Relaxed surfaces of FeGaGe (Fddd)

Miller indices refer to the conventional cell with roughly a = 5.1 Å, b = 8.7 Å, c = 16.0 Å. A slab's termination, or an adsorbate's site, needn't be the most stable one. Unless it was free, the lattice is the bulk crystal's, which may come from another functional.

A (001) slab (8 Fe, 8 Ga and 8 Ge atoms, net moment 15.9 μB), relaxed in r2SCAN with the first 9 atoms held:
24
Lattice="5.0518 0 0 -2.5259 4.3213 0 0 0 28.7408" pbc="T T F"
Ga 0.631 1.08 12.5
Fe -0.631 3.241 13.036
Fe 3.157 1.08 13.122
Ga 1.894 3.241 13.658
Ge 1.894 0.345 15.082
Ge -0.631 1.816 15.082
Ga 1.894 3.241 16.506
Fe 0.631 1.08 17.043
Fe -0.631 3.241 17.128
Ge 4.408 0.343 6.944
Ge 1.907 1.817 6.944
Ga -0.631 3.241 8.501
Fe 3.157 1.08 9.029
Fe 1.894 3.241 9.08
Ga 0.631 1.08 9.465
Ge 3.151 2.505 11.063
Ge 0.637 3.977 11.063
Ga 3.157 1.08 17.59
Ge 0.65 2.532 19.102
Ge -1.913 3.95 19.102
Fe 1.894 3.241 21.018
Fe 0.631 1.08 21.115
Ga 3.157 1.08 21.348
Ga -0.631 3.241 21.695

A (001) slab (16 Fe, 16 Ga and 16 Ge atoms, net moment 32.5 μB), relaxed in r2SCAN:
48
Lattice="5.0518 0 0 0 8.6426 0 0 0 30.1648" pbc="T T F"
Ge 1.913 4.669 7.044
Ge 4.402 6.134 7.044
Ga 4.35 3.307 8.407
Ga 1.965 7.496 8.407
Ga 0.631 1.08 8.714
Fe 3.157 1.08 8.966
Fe 0.631 5.402 9.035
Fe 1.868 3.245 9.079
Fe 4.447 7.558 9.079
Ga 3.157 5.402 9.586
Ge 3.132 2.462 11.03
Ge 0.598 3.921 11.043
Ge 0.665 6.883 11.043
Ge 3.183 8.341 11.03
Ga 3.157 5.402 12.393
Ga 0.631 1.08 12.629
Fe 4.414 3.227 13.02
Fe 1.901 7.576 13.02
Fe 3.157 1.08 13.147
Fe 0.631 5.402 13.077
Ga 1.909 3.272 13.622
Ga 4.405 7.531 13.622
Ge 1.896 0.336 15.113
Ge 4.419 1.825 15.113
Ge 4.419 4.657 15.052
Ge 1.896 6.146 15.052
Ga 1.909 3.209 16.543
Ga 4.405 7.594 16.543
Fe 3.157 5.402 17.017
Fe 0.631 1.08 17.088
Fe 4.414 3.255 17.145
Fe 1.901 7.548 17.145
Ga 0.631 5.402 17.536
Ga 3.157 1.08 17.772
Ge 0.598 2.561 19.122
Ge 3.132 4.02 19.135
Ge 3.183 6.784 19.135
Ge 0.665 8.242 19.122
Ga 3.157 1.08 20.579
Fe 0.631 1.08 21.13
Fe 1.868 3.237 21.086
Fe 4.447 7.567 21.086
Fe 3.157 5.402 21.199
Ga 0.631 5.402 21.451
Ga 4.35 3.175 21.758
Ga 1.965 7.628 21.758
Ge 4.402 0.348 23.121
Ge 1.913 1.813 23.121

A (111) slab (12 Fe, 12 Ga and 12 Ge atoms, net moment 23.6 μB), relaxed in r2SCAN:
36
Lattice="5.0054 0 0 -1.2747 8.3039 0 0 0 26.4607" pbc="T T F"
Ga -0.026 0.232 7.318
Ga 0.108 2.872 7.665
Ge 3.715 5.353 7.964
Fe 2.575 3.232 8.084
Ge 2.466 0.901 8.524
Ge 1.273 5.046 8.993
Fe -0.004 7.113 9.077
Fe 2.511 7.243 9.119
Fe 1.341 2.761 10.126
Ga 3.851 3.195 10.186
Ge 0.103 0.598 10.258
Ga 3.791 6.007 10.99
Ga 1.29 7.164 11.294
Ga 2.583 1.605 12.028
Ge 1.282 4.305 11.956
Fe 0.078 2.1 12.173
Ge -1.224 8.132 13.075
Fe 2.571 5.962 13.206
Fe 0.072 6.064 13.255
Ge 3.867 3.895 13.386
Fe 3.839 1.623 14.288
Ga 1.334 2.117 14.433
Ge 1.36 7.722 14.505
Ga 1.353 4.862 15.166
Ga 3.857 6.019 15.471
Ge 3.814 3.124 16.203
Ga 0.066 0.528 16.274
Fe 2.577 0.962 16.335
Fe 0.131 4.783 17.341
Fe 2.647 4.913 17.384
Ge 1.37 6.981 17.468
Ge 1.451 2.822 17.937
Fe 1.342 0.491 18.377
Ge 3.933 6.673 18.496
Ga 3.81 0.85 18.796
Ga 3.944 3.49 19.143

A (011) slab (12 Fe, 12 Ga and 12 Ge atoms, net moment 23.5 μB), relaxed in r2SCAN:
36
Lattice="5.0518 0 0 0 9.1034 0 0 0 24.2551" pbc="T T F"
Ge 3.79 2.235 7.092
Ge 3.788 6.787 7.092
Ga 0.671 0.257 7.41
Ga 1.855 4.809 7.41
Fe 4.374 4.481 7.473
Fe 3.204 9.032 7.473
Ga 0.701 2.957 8.929
Ga 1.825 7.508 8.929
Fe 3.169 3.538 9.388
Fe 4.409 8.09 9.388
Ge 3.125 1.059 9.579
Ge 4.452 5.61 9.579
Ge 0.629 0.341 10.886
Ge 1.896 4.893 10.886
Fe 1.876 2.401 11.153
Fe 0.65 6.953 11.153
Ga 4.434 2.941 11.454
Ga 3.144 7.492 11.454
Ga 3.144 0.907 12.802
Ga 4.434 5.459 12.802
Fe 0.65 1.447 13.102
Fe 1.876 5.999 13.102
Ge 1.896 3.507 13.369
Ge 0.629 8.058 13.369
Ge 4.452 2.789 14.677
Ge 3.125 7.341 14.677
Fe 4.409 0.31 14.867
Fe 3.169 4.861 14.867
Ga 1.825 0.891 15.327
Ga 0.701 5.443 15.327
Ga 1.855 3.591 16.845
Fe 4.374 3.919 16.782
Ga 0.671 8.142 16.845
Fe 3.204 8.471 16.782
Ge 3.788 1.613 17.163
Ge 3.79 6.164 17.163

A (010) slab (12 Fe, 12 Ga and 12 Ge atoms, net moment 24.3 μB), relaxed in r2SCAN:
36
Lattice="5.0518 0 0 -2.5259 8.0124 0 0 0 27.1039" pbc="T T F"
Ga -1.91 7.852 6.947
Fe 0.597 7.988 7.193
Ge 2.507 2.151 7.858
Ge 0.676 5.939 8.391
Ga -0.609 3.533 9.147
Ga 4.435 0.523 9.22
Fe 1.864 4.019 9.257
Fe -0.637 7.881 9.284
Ge 3.162 5.955 9.887
Ge 1.829 1.972 10.587
Fe 0.572 0.037 11.394
Fe 3.081 3.949 11.421
Ga 0.559 4.534 11.411
Ga 0.589 7.388 11.382
Ge 4.326 1.989 12.104
Ge 3.074 6.003 12.778
Ga 1.826 0.586 13.521
Fe 1.823 7.965 13.534
Ga 1.826 3.42 13.583
Fe -0.703 4.053 13.569
Ge 0.548 6.015 14.326
Ge 4.326 2.017 14.999
Fe 3.081 0.057 15.683
Fe 0.572 3.969 15.71
Ga 3.115 4.631 15.722
Ga -1.966 7.484 15.693
Ge 1.829 2.034 16.517
Ge 0.636 6.063 17.217
Fe 1.889 4.138 17.82
Fe -0.662 8 17.847
Ga -0.617 3.483 17.884
Ga 4.443 0.473 17.957
Ge -1.85 6.08 18.713
Ge 2.507 1.855 19.246
Fe 3.123 4.031 19.91
Ga 0.616 4.167 20.157
